Relaxed structures from a DFT study of the B20 CoSi(001) / 7.8 O atoms per nm² / B20 CoSi(001) junction

They can include metastable forms and reference structures, such as a clean host or a free molecule. Learned potentials proposed many of the starting structures, and made any amorphous part.

The stack (Co80O6Si80), relaxed in r2SCAN under constraints:
166
Lattice="8.7648 0 0 0 8.7648 0 0 0 37" pbc="T T F"
Si 0.047 0.868 6.547
Si 4.429 0.868 6.547
Co 0.915 3.106 6.5
Co 5.297 3.106 6.5
Si 0.047 5.25 6.547
Si 4.429 5.25 6.547
Co 0.915 7.488 6.5
Co 5.297 7.488 6.5
Co 2.191 0.915 7.415
Co 6.574 0.915 7.415
Si 3.059 3.059 7.368
Si 7.441 3.059 7.368
Co 2.191 5.297 7.415
Co 6.574 5.297 7.415
Si 3.059 7.441 7.368
Si 7.441 7.441 7.368
Co 0 0 8.691
Co 4.382 0 8.691
Si 0.868 2.238 8.738
Si 5.25 2.238 8.738
Co 0 4.382 8.691
Co 4.382 4.382 8.691
Si 0.868 6.621 8.738
Si 5.25 6.621 8.738
Si 2.238 0.047 9.559
Si 6.621 0.047 9.559
Co 3.106 2.191 9.606
Co 7.488 2.191 9.606
Si 2.238 4.429 9.559
Si 6.621 4.429 9.559
Co 3.106 6.574 9.606
Co 7.488 6.574 9.606
Si 0.044 0.862 10.926
Si 4.433 0.861 10.932
Co 0.905 3.101 10.883
Co 5.292 3.102 10.889
Si 4.431 5.243 10.939
Si 0.042 5.25 10.93
Co 0.912 7.484 10.892
Co 5.299 7.482 10.891
Si 3.062 7.433 11.748
Co 2.194 0.905 11.783
Co 6.571 0.912 11.8
Si 3.05 3.052 11.757
Si 7.426 3.06 11.755
Co 2.188 5.289 11.774
Co 6.568 5.3 11.812
Si 7.435 7.434 11.76
Co 8.733 0.009 13.063
Si 0.85 2.224 13.091
Si 5.231 2.237 13.104
Co 4.366 4.363 13.085
Co 8.711 4.402 13.058
Si 0.874 6.608 13.145
Si 5.241 6.599 13.132
Co 4.393 8.755 13.085
Si 2.226 4.43 13.92
Co 3.131 6.508 13.931
Si 2.262 8.764 13.92
Si 6.638 0.069 13.985
Co 3.093 2.105 14.018
Co 7.453 2.191 14.007
Si 6.641 4.478 14.042
Co 7.476 6.59 14.025
Co 0.827 3.159 15.113
Co 5.395 3.064 15.208
Co 5.365 7.476 15.242
Co 0.867 7.602 15.201
Si 0.123 0.999 15.343
Si 4.495 0.908 15.389
Si 0.137 5.355 15.406
Si 4.412 5.4 15.652
O 4.033 3.861 16.242
Si 7.457 7.551 16.189
Co 6.67 0.917 16.279
Si 7.421 3.03 16.267
O 3.956 8.36 16.312
Si 2.596 2.981 16.358
Co 6.723 5.371 16.365
Si 2.477 7.598 16.666
O 3.249 6.059 16.814
O 3.1 1.735 17.281
Co 0.184 0.151 17.401
Co 0.328 6.582 17.441
Co 0.055 4.236 17.46
O 1.947 3.945 17.566
Si 2.472 5.404 18.25
Co 6.537 7.773 18.461
Si 7.331 1.212 18.584
Co 6.615 3.346 18.588
O 3.941 4.667 18.67
Si 7.353 5.581 18.662
Si 2.876 1.063 18.767
Co 2.032 7.728 18.839
Si 4.317 7.807 19.396
Si 0.008 3.278 19.515
Si 8.631 7.776 19.479
Co 5.19 1.161 19.595
Si 4.492 3.36 19.574
Co 0.783 1.109 19.691
Co 0.752 5.497 19.682
Co 5.298 5.618 19.651
Co 3.018 2.132 20.818
Si 6.506 8.614 20.847
Co 7.368 2.061 20.855
Si 2.139 4.24 20.936
Si 6.567 4.217 20.865
Co 2.992 6.489 20.9
Co 7.359 6.501 20.867
Si 2.128 8.613 20.988
Si 0.76 2.05 21.739
Si 5.156 2.027 21.745
Si 0.75 6.439 21.748
Si 5.122 6.451 21.736
Co 4.305 4.274 21.773
Co 8.64 4.272 21.795
Co 4.266 8.679 21.792
Co 8.612 8.656 21.806
Si 2.955 1.229 23.115
Si 7.328 1.228 23.109
Co 2.091 3.361 23.073
Co 6.475 3.372 23.062
Si 2.954 5.603 23.099
Si 7.329 5.61 23.107
Co 2.081 7.752 23.095
Co 6.463 7.753 23.055
Si 4.332 3.418 23.926
Si 8.708 3.414 23.933
Si 4.328 7.8 23.932
Si 8.7 7.797 23.937
Co 0.806 1.18 23.974
Co 5.192 1.179 23.975
Co 0.808 5.56 23.974
Co 5.188 5.564 23.968
Co 3.001 2.089 25.257
Co 7.383 2.089 25.257
Si 2.133 4.233 25.304
Si 6.516 4.233 25.304
Co 3.001 6.471 25.257
Co 7.383 6.471 25.257
Si 2.133 8.615 25.304
Si 6.516 8.615 25.304
Si 0.763 2.042 26.124
Si 5.145 2.042 26.124
Si 0.763 6.424 26.124
Si 5.145 6.424 26.124
Co 4.278 4.28 26.171
Co 8.66 4.28 26.171
Co 4.278 8.662 26.171
Co 8.66 8.662 26.171
Co 2.086 3.365 27.448
Co 6.469 3.365 27.448
Co 2.086 7.748 27.448
Co 6.469 7.748 27.448
Si 2.954 1.221 27.495
Si 7.336 1.221 27.495
Si 2.954 5.603 27.495
Si 7.336 5.603 27.495
Si 4.325 3.412 28.315
Si 8.707 3.412 28.315
Si 4.325 7.795 28.315
Si 8.707 7.795 28.315
Co 0.81 1.174 28.362
Co 5.192 1.174 28.362
Co 0.81 5.556 28.362
Co 5.192 5.556 28.362

The stack (Co80O6Si80), relaxed in r2SCAN under constraints:
166
Lattice="8.7648 0 0 0 8.7648 0 0 0 37" pbc="T T F"
Si 0.047 0.868 6.547
Si 4.429 0.868 6.547
Co 0.915 3.106 6.5
Co 5.297 3.106 6.5
Si 0.047 5.25 6.547
Si 4.429 5.25 6.547
Co 0.915 7.488 6.5
Co 5.297 7.488 6.5
Co 2.191 0.915 7.415
Co 6.574 0.915 7.415
Si 3.059 3.059 7.368
Si 7.441 3.059 7.368
Co 2.191 5.297 7.415
Co 6.574 5.297 7.415
Si 3.059 7.441 7.368
Si 7.441 7.441 7.368
Co 0 0 8.691
Co 4.382 0 8.691
Si 0.868 2.238 8.738
Si 5.25 2.238 8.738
Co 0 4.382 8.691
Co 4.382 4.382 8.691
Si 0.868 6.621 8.738
Si 5.25 6.621 8.738
Si 2.238 0.047 9.559
Si 6.621 0.047 9.559
Co 3.106 2.191 9.606
Co 7.488 2.191 9.606
Si 2.238 4.429 9.559
Si 6.621 4.429 9.559
Co 3.106 6.574 9.606
Co 7.488 6.574 9.606
Si 0.038 0.852 10.926
Si 4.436 0.867 10.934
Co 0.905 3.098 10.873
Co 5.29 3.104 10.898
Si 0.047 5.249 10.92
Si 4.431 5.245 10.949
Co 0.91 7.477 10.887
Co 5.31 7.485 10.887
Si 3.062 7.43 11.749
Co 2.191 0.882 11.764
Co 6.563 0.918 11.81
Si 3.05 3.051 11.763
Si 7.412 3.05 11.754
Co 2.194 5.281 11.772
Co 6.563 5.3 11.812
Si 7.43 7.43 11.767
Si 0.841 2.201 13.04
Co 8.72 4.387 13.031
Co 4.396 8.753 13.04
Co 4.362 4.382 13.101
Si 0.886 6.594 13.124
Co 8.727 8.748 13.063
Si 5.201 2.212 13.219
Si 5.256 6.629 13.17
Si 2.32 0.007 13.945
Co 3.031 2.184 13.917
Co 3.13 6.535 13.918
Si 6.586 0.081 14.007
Co 7.464 2.139 13.979
Si 2.246 4.42 13.951
Si 6.679 4.431 13.984
Co 7.489 6.555 14.015
Co 0.789 3.1 15.05
Co 0.932 7.508 15.177
Si 0.129 0.896 15.304
Co 5.381 3.275 15.281
Co 5.423 7.516 15.319
Si 0.157 5.273 15.392
Si 4.612 5.364 15.507
Si 7.425 2.996 16.182
Si 7.554 7.471 16.163
O 4.002 2.228 16.345
Si 2.338 2.491 16.381
Co 6.815 5.297 16.448
O 3.952 8.29 16.383
Co 6.873 0.807 16.512
Si 2.553 7.319 16.631
O 3.354 5.755 16.697
Si 4.789 0.859 16.985
O 2.093 1.201 17.392
Co 0.157 4.013 17.444
Co 0.257 6.39 17.438
Co 0.516 8.735 17.398
O 2.081 3.696 17.476
Si 2.609 5.122 18.194
Co 6.712 2.976 18.498
O 4.066 4.322 18.55
Co 6.582 7.483 18.466
Si 7.536 0.859 18.671
Si 7.429 5.268 18.684
Si 2.83 0.672 18.836
Co 2.112 7.304 18.844
Co 5.107 0.875 19.248
Si 4.362 7.404 19.424
Si 0.056 2.979 19.508
Si 4.543 3.048 19.542
Si 8.692 7.443 19.482
Co 5.377 5.269 19.624
Co 0.835 5.172 19.664
Co 0.788 0.748 19.809
Co 7.357 1.708 20.841
Co 3.065 1.781 20.804
Si 6.501 8.296 20.792
Si 2.186 3.885 20.909
Si 6.614 3.873 20.851
Co 3.031 6.121 20.925
Co 7.402 6.171 20.865
Si 2.16 8.231 21.011
Si 5.186 1.671 21.72
Co 4.351 3.917 21.738
Si 0.785 6.087 21.748
Si 5.165 6.097 21.718
Co 4.325 8.336 21.746
Si 0.771 1.716 21.78
Co 8.681 3.922 21.781
Co 8.613 8.3 21.828
Co 6.504 3.018 23.047
Co 6.483 7.401 23.039
Si 2.989 0.87 23.105
Si 7.347 0.876 23.109
Co 2.133 3.016 23.064
Si 2.993 5.241 23.096
Si 7.364 5.26 23.098
Co 2.116 7.396 23.105
Si 4.364 3.062 23.913
Si 8.738 3.065 23.928
Si 4.356 7.446 23.918
Si 8.728 7.441 23.937
Co 0.837 0.829 23.969
Co 5.217 0.821 23.967
Co 0.841 5.203 23.968
Co 5.222 5.206 23.956
Co 3.032 1.732 25.25
Co 7.415 1.732 25.25
Co 3.032 6.115 25.25
Co 7.415 6.115 25.25
Si 2.165 3.877 25.297
Si 6.547 3.877 25.297
Si 2.165 8.259 25.297
Si 6.547 8.259 25.297
Si 0.794 1.685 26.117
Si 5.176 1.685 26.117
Si 0.794 6.068 26.117
Si 5.176 6.068 26.117
Co 4.309 3.924 26.164
Co 8.691 3.924 26.164
Co 4.309 8.306 26.164
Co 8.691 8.306 26.164
Co 2.118 3.009 27.441
Co 6.5 3.009 27.441
Co 2.118 7.391 27.441
Co 6.5 7.391 27.441
Si 2.985 0.865 27.488
Si 7.368 0.865 27.488
Si 2.985 5.247 27.488
Si 7.368 5.247 27.488
Si 4.356 3.056 28.308
Si 8.738 3.056 28.308
Si 4.356 7.438 28.308
Si 8.738 7.438 28.308
Co 0.841 0.818 28.355
Co 5.223 0.818 28.355
Co 0.841 5.2 28.355
Co 5.223 5.2 28.355

The stack (Co80O6Si80), relaxed in r2SCAN under constraints:
166
Lattice="8.7648 0 0 0 8.7648 0 0 0 37" pbc="T T F"
Si 0.047 0.868 6.547
Si 4.429 0.868 6.547
Co 0.915 3.106 6.5
Co 5.297 3.106 6.5
Si 0.047 5.25 6.547
Si 4.429 5.25 6.547
Co 0.915 7.488 6.5
Co 5.297 7.488 6.5
Co 2.191 0.915 7.415
Co 6.574 0.915 7.415
Si 3.059 3.059 7.368
Si 7.441 3.059 7.368
Co 2.191 5.297 7.415
Co 6.574 5.297 7.415
Si 3.059 7.441 7.368
Si 7.441 7.441 7.368
Co 0 0 8.691
Co 4.382 0 8.691
Si 0.868 2.238 8.738
Si 5.25 2.238 8.738
Co 0 4.382 8.691
Co 4.382 4.382 8.691
Si 0.868 6.621 8.738
Si 5.25 6.621 8.738
Si 2.238 0.047 9.559
Si 6.621 0.047 9.559
Co 3.106 2.191 9.606
Co 7.488 2.191 9.606
Si 2.238 4.429 9.559
Si 6.621 4.429 9.559
Co 3.106 6.574 9.606
Co 7.488 6.574 9.606
Si 0.045 0.863 10.929
Si 4.434 0.86 10.934
Co 0.903 3.1 10.888
Co 5.297 3.101 10.887
Si 0.04 5.246 10.934
Si 4.433 5.246 10.933
Co 0.912 7.481 10.889
Co 5.3 7.484 10.891
Si 3.061 7.433 11.748
Co 2.192 0.905 11.784
Co 6.575 0.909 11.806
Si 3.046 3.048 11.753
Si 7.431 3.055 11.76
Co 2.184 5.288 11.777
Co 6.57 5.3 11.811
Si 7.435 7.434 11.76
Co 8.734 0.003 13.061
Si 0.856 2.214 13.122
Si 5.234 2.238 13.096
Co 4.362 4.362 13.059
Co 8.717 4.392 13.075
Si 0.871 6.604 13.139
Si 5.237 6.606 13.136
Co 4.393 8.754 13.084
Si 2.265 0.007 13.924
Si 2.227 4.413 13.924
Co 3.129 6.493 13.942
Si 6.66 0.064 14.005
Co 3.105 2.121 13.998
Co 7.46 2.181 14.014
Si 6.618 4.474 14.018
Co 7.464 6.59 14.025
Co 5.354 3.069 15.202
Co 0.819 3.153 15.163
Co 0.893 7.581 15.183
Co 5.367 7.514 15.253
Si 0.125 0.928 15.406
Si 4.534 0.928 15.362
Si 0.139 5.392 15.375
Si 4.358 5.462 15.652
Si 7.381 3.125 16.195
O 3.998 3.916 16.217
Co 6.73 0.892 16.314
Co 6.651 5.327 16.301
Si 7.431 7.425 16.266
O 3.945 8.451 16.332
Si 2.549 3.088 16.454
Si 2.478 7.668 16.69
O 3.295 6.16 16.887
O 3.116 1.873 17.382
Co 0.118 2.025 17.426
Co 0.074 4.404 17.416
Co 0.23 8.466 17.456
O 1.96 4.205 17.563
Si 2.642 5.511 18.383
Co 6.71 3.313 18.597
Si 7.407 5.645 18.616
Co 6.563 7.754 18.555
Si 7.348 1.091 18.709
O 4.048 4.639 18.67
Si 2.943 1.071 18.805
Co 2.101 7.712 18.902
Si 4.374 7.797 19.444
Si 0.07 3.327 19.503
Si 4.582 3.349 19.612
Si 8.708 7.743 19.579
Co 0.832 1.113 19.689
Co 5.23 1.158 19.65
Co 0.827 5.543 19.724
Co 5.381 5.598 19.691
Co 3.071 2.126 20.861
Co 7.43 2.064 20.888
Si 6.641 4.212 20.89
Co 3.04 6.488 20.93
Co 7.408 6.491 20.916
Si 6.551 8.607 20.916
Si 2.186 4.23 20.958
Si 2.173 8.626 21.034
Si 5.21 2.026 21.79
Si 0.815 2.055 21.758
Co 4.356 4.272 21.801
Co 8.7 4.273 21.828
Si 0.801 6.437 21.799
Si 5.176 6.44 21.774
Co 4.316 8.669 21.833
Co 8.67 8.663 21.846
Si 7.379 1.23 23.148
Co 2.144 3.361 23.106
Co 6.528 3.372 23.099
Si 3.005 5.6 23.135
Si 7.382 5.604 23.146
Co 6.513 7.749 23.103
Co 2.131 7.753 23.135
Si 3.007 1.228 23.154
Co 0.858 1.18 24.01
Co 5.243 1.177 24.015
Si 4.382 3.417 23.961
Si 8.761 3.412 23.968
Co 0.86 5.557 24.015
Co 5.239 5.559 24.007
Si 4.378 7.796 23.973
Si 8.751 7.798 23.978
Co 3.053 2.087 25.296
Co 7.435 2.087 25.296
Si 2.185 4.231 25.343
Si 6.568 4.231 25.343
Co 3.053 6.469 25.296
Co 7.435 6.469 25.296
Si 2.185 8.613 25.343
Si 6.568 8.613 25.343
Si 0.814 2.039 26.163
Si 5.197 2.039 26.163
Co 4.329 4.278 26.21
Co 8.712 4.278 26.21
Si 0.814 6.422 26.163
Si 5.197 6.422 26.163
Co 4.329 8.66 26.21
Co 8.712 8.66 26.21
Si 3.006 1.219 27.534
Si 7.388 1.219 27.534
Co 2.138 3.363 27.487
Co 6.52 3.363 27.487
Si 3.006 5.601 27.534
Si 7.388 5.601 27.534
Co 2.138 7.745 27.487
Co 6.52 7.745 27.487
Co 0.861 1.172 28.401
Co 5.244 1.172 28.401
Si 4.376 3.41 28.354
Si 8.759 3.41 28.354
Co 0.861 5.554 28.401
Co 5.244 5.554 28.401
Si 4.376 7.793 28.354
Si 8.759 7.793 28.354

The stack (Co79O6Si79), relaxed in r2SCAN under constraints:
164
Lattice="8.7648 0 0 0 8.7648 0 0 0 37" pbc="T T F"
Si 0.047 0.868 6.547
Si 4.429 0.868 6.547
Co 0.915 3.106 6.5
Co 5.297 3.106 6.5
Si 0.047 5.25 6.547
Si 4.429 5.25 6.547
Co 0.915 7.488 6.5
Co 5.297 7.488 6.5
Co 2.191 0.915 7.415
Co 6.574 0.915 7.415
Si 3.059 3.059 7.368
Si 7.441 3.059 7.368
Co 2.191 5.297 7.415
Co 6.574 5.297 7.415
Si 3.059 7.441 7.368
Si 7.441 7.441 7.368
Co 0 0 8.691
Co 4.382 0 8.691
Si 0.868 2.238 8.738
Si 5.25 2.238 8.738
Co 0 4.382 8.691
Co 4.382 4.382 8.691
Si 0.868 6.621 8.738
Si 5.25 6.621 8.738
Si 2.238 0.047 9.559
Si 6.621 0.047 9.559
Co 3.106 2.191 9.606
Co 7.488 2.191 9.606
Si 2.238 4.429 9.559
Si 6.621 4.429 9.559
Co 3.106 6.574 9.606
Co 7.488 6.574 9.606
Si 0.049 0.859 10.937
Si 4.433 0.866 10.926
Co 0.909 3.098 10.886
Co 5.289 3.101 10.899
Si 0.041 5.246 10.925
Si 4.433 5.246 10.941
Co 0.91 7.486 10.886
Co 5.301 7.486 10.879
Si 3.055 7.435 11.745
Co 2.195 0.898 11.808
Co 6.576 0.908 11.799
Si 7.425 3.043 11.756
Si 3.05 3.054 11.766
Co 2.189 5.289 11.77
Co 6.565 5.294 11.808
Si 7.429 7.437 11.755
Co 4.363 0.002 13.038
Co 8.717 4.379 13.049
Si 0.849 2.205 13.107
Si 5.218 2.194 13.124
Co 4.383 4.383 13.106
Si 0.875 6.609 13.119
Si 5.25 6.665 13.141
Co 8.722 8.746 13.074
Co 3.018 2.148 13.94
Si 2.234 4.442 13.902
Co 3.129 6.557 13.914
Si 6.6 0.078 14.009
Co 7.518 2.137 13.99
Si 6.624 4.437 13.991
Co 7.439 6.582 13.975
Si 2.315 8.732 14.011
Co 5.43 3.017 15.183
Co 0.84 3.209 15.152
Co 0.87 7.468 15.183
Si 0.054 5.336 15.303
Co 5.283 7.644 15.306
Si 0.226 0.887 15.384
Si 4.521 5.346 15.355
O 3.681 2.207 15.812
Si 7.447 3.086 16.113
Si 7.398 7.428 16.15
Si 4.534 0.776 16.301
Co 6.604 5.337 16.261
Co 6.722 0.93 16.359
O 3.425 4.73 16.391
Si 2.529 3.363 16.568
Si 1.724 6.923 17.144
Co 0.625 2.019 17.335
Co 0.035 4.347 17.365
Co 0.087 8.476 17.392
O 3.235 7.217 17.681
O 3.837 0.79 17.836
O 1.509 5.414 17.82
O 3.154 3.141 18.161
Co 6.612 3.145 18.301
Co 6.46 7.534 18.356
Si 2.479 1.549 18.476
Si 7.267 5.434 18.493
Si 7.371 0.972 18.551
Si 4.244 7.205 18.976
Si 0.007 3.11 19.324
Si 4.488 3.232 19.276
Si 0.019 7.495 19.346
Co 5.173 0.934 19.354
Co 0.768 5.277 19.524
Co 5.308 5.273 19.49
Co 0.766 0.887 19.577
Si 6.494 8.366 20.649
Co 3.016 1.863 20.731
Co 7.361 1.857 20.681
Si 2.166 4.023 20.748
Si 6.612 4.006 20.707
Co 3.039 6.26 20.72
Co 7.418 6.273 20.699
Si 2.211 8.37 20.713
Si 5.147 1.788 21.525
Si 5.155 6.194 21.542
Si 0.773 1.829 21.594
Co 4.29 4.033 21.564
Co 8.672 4.051 21.618
Si 0.803 6.22 21.561
Co 4.291 8.427 21.602
Co 8.624 8.435 21.612
Si 2.974 0.973 22.937
Si 7.343 0.989 22.923
Co 2.125 3.136 22.898
Co 6.485 3.125 22.858
Si 2.986 5.366 22.925
Si 7.359 5.374 22.926
Co 2.12 7.515 22.892
Co 6.491 7.512 22.862
Si 4.357 3.174 23.736
Si 4.358 7.557 23.741
Si 8.732 7.561 23.743
Co 0.825 0.941 23.792
Co 5.218 0.938 23.791
Si 8.732 3.182 23.753
Co 0.836 5.325 23.792
Co 5.219 5.317 23.781
Co 3.03 1.85 25.071
Co 7.413 1.85 25.071
Si 2.163 3.994 25.118
Si 6.545 3.994 25.118
Co 3.03 6.232 25.071
Co 7.413 6.232 25.071
Si 2.163 8.376 25.118
Si 6.545 8.376 25.118
Si 0.792 1.803 25.939
Si 5.174 1.803 25.939
Si 0.792 6.185 25.939
Si 5.174 6.185 25.939
Co 4.307 4.041 25.986
Co 8.689 4.041 25.986
Co 4.307 8.423 25.986
Co 8.689 8.423 25.986
Si 2.983 0.982 27.309
Si 7.366 0.982 27.309
Co 2.116 3.126 27.262
Co 6.498 3.126 27.262
Si 2.983 5.364 27.309
Si 7.366 5.364 27.309
Co 2.116 7.509 27.262
Co 6.498 7.509 27.262
Si 4.354 3.173 28.13
Si 8.736 3.173 28.13
Si 4.354 7.556 28.13
Si 8.736 7.556 28.13
Co 0.839 0.935 28.177
Co 5.221 0.935 28.177
Co 0.839 5.317 28.177
Co 5.221 5.317 28.177

The stack (Co81O6Si81), relaxed in r2SCAN under constraints:
168
Lattice="8.7648 0 0 0 8.7648 0 0 0 37" pbc="T T F"
Si 0.047 0.868 6.547
Si 4.429 0.868 6.547
Co 0.915 3.106 6.5
Co 5.297 3.106 6.5
Si 0.047 5.25 6.547
Si 4.429 5.25 6.547
Co 0.915 7.488 6.5
Co 5.297 7.488 6.5
Co 2.191 0.915 7.415
Co 6.574 0.915 7.415
Si 3.059 3.059 7.368
Si 7.441 3.059 7.368
Co 2.191 5.297 7.415
Co 6.574 5.297 7.415
Si 3.059 7.441 7.368
Si 7.441 7.441 7.368
Co 0 0 8.691
Co 4.382 0 8.691
Si 0.868 2.238 8.738
Si 5.25 2.238 8.738
Co 0 4.382 8.691
Co 4.382 4.382 8.691
Si 0.868 6.621 8.738
Si 5.25 6.621 8.738
Si 2.238 0.047 9.559
Si 6.621 0.047 9.559
Co 3.106 2.191 9.606
Co 7.488 2.191 9.606
Si 2.238 4.429 9.559
Si 6.621 4.429 9.559
Co 3.106 6.574 9.606
Co 7.488 6.574 9.606
Si 4.428 0.848 10.93
Si 0.047 0.867 10.921
Co 0.907 3.104 10.883
Co 5.303 3.098 10.877
Si 0.039 5.245 10.937
Si 4.442 5.25 10.929
Co 0.914 7.483 10.89
Co 5.293 7.474 10.902
Si 3.051 3.053 11.739
Co 2.189 0.91 11.778
Co 6.568 0.904 11.798
Si 7.432 3.056 11.764
Co 2.188 5.299 11.783
Co 6.577 5.297 11.811
Si 3.055 7.428 11.776
Si 7.43 7.425 11.76
Co 8.734 0.013 13.042
Co 4.363 4.371 13.032
Si 0.866 2.241 13.136
Si 5.235 2.239 13.065
Co 8.72 4.377 13.081
Si 0.855 6.61 13.121
Co 4.384 8.737 13.107
Si 5.219 6.557 13.194
Si 2.22 0.045 13.902
Co 3.082 2.177 13.946
Si 2.244 4.411 13.897
Si 6.657 0.041 13.953
Co 7.505 2.201 14.032
Co 3.036 6.538 13.991
Co 7.516 6.561 13.997
Si 6.62 4.504 14.068
Co 5.369 3.02 15.107
Co 0.862 3.192 15.234
Co 0.836 7.61 15.171
Si 4.505 0.879 15.255
Co 5.469 7.468 15.289
Si 0.13 0.998 15.414
Si 0.183 5.39 15.408
O 3.697 6.557 16.016
Co 6.587 1.003 16.121
Si 7.485 7.615 16.214
Si 7.324 3.149 16.307
O 4.207 3.987 16.291
O 3.412 0.284 16.39
Si 2.658 3.455 16.385
Co 6.947 5.47 16.581
Si 2.455 7.673 16.632
Si 4.82 5.476 16.736
O 2.126 4.697 17.412
Co 0.36 6.638 17.53
Co 8.717 0.199 17.551
O 2.669 2.304 17.629
Co 0.202 4.224 17.551
Co 4.751 0.109 17.748
Si 0.887 2.113 17.69
Si 6.902 1.25 18.304
O 4.221 5.48 18.306
Si 2.594 5.762 18.636
Co 6.718 3.485 18.77
Si 7.499 5.653 18.84
Co 6.648 7.776 18.931
Co 2.247 7.888 18.86
Si 3.185 1.271 18.961
Si 0.068 7.878 19.624
Si 0.112 3.371 19.696
Si 4.508 7.831 19.743
Co 1.015 1.197 19.827
Co 5.362 1.267 19.871
Si 4.766 3.406 19.924
Co 0.851 5.543 19.883
Co 5.434 5.618 19.859
Co 3.171 2.227 21.034
Co 7.541 2.177 21.087
Si 2.321 4.326 21.077
Si 6.761 4.323 21.122
Co 3.134 6.545 21.063
Co 7.551 6.551 21.07
Si 2.303 8.682 21.13
Si 6.72 8.701 21.063
Si 0.93 2.127 21.909
Si 0.918 6.514 21.944
Si 5.291 6.519 21.939
Si 5.327 2.103 21.999
Co 0.06 4.353 22.012
Co 4.455 4.356 22.004
Co 0.048 8.748 21.979
Co 4.421 8.749 21.993
Co 6.636 7.837 23.247
Si 3.113 1.307 23.311
Si 7.511 1.308 23.309
Co 2.256 3.445 23.259
Co 6.649 3.46 23.285
Si 3.108 5.688 23.298
Si 7.505 5.696 23.319
Co 2.249 7.83 23.274
Si 0.122 3.492 24.14
Si 4.494 3.499 24.137
Si 0.106 7.883 24.13
Si 4.495 7.876 24.133
Co 0.979 1.26 24.174
Co 5.359 1.252 24.181
Co 0.978 5.642 24.178
Co 5.357 5.647 24.171
Co 3.17 2.168 25.459
Co 7.553 2.168 25.459
Si 2.303 4.312 25.506
Si 6.685 4.312 25.506
Co 3.17 6.55 25.459
Co 7.553 6.55 25.459
Si 2.303 8.694 25.506
Si 6.685 8.694 25.506
Si 0.932 2.121 26.326
Si 5.315 2.121 26.326
Si 0.932 6.503 26.326
Si 5.315 6.503 26.326
Co 0.065 4.359 26.373
Co 4.447 4.359 26.373
Co 0.065 8.742 26.373
Co 4.447 8.742 26.373
Co 2.256 3.445 27.65
Co 6.638 3.445 27.65
Co 2.256 7.827 27.65
Co 6.638 7.827 27.65
Si 3.123 1.3 27.697
Si 7.506 1.3 27.697
Si 3.123 5.683 27.697
Si 7.506 5.683 27.697
Si 0.112 3.492 28.517
Si 4.494 3.492 28.517
Si 0.112 7.874 28.517
Si 4.494 7.874 28.517
Co 0.979 1.253 28.564
Co 5.362 1.253 28.564
Co 0.979 5.636 28.564
Co 5.362 5.636 28.564
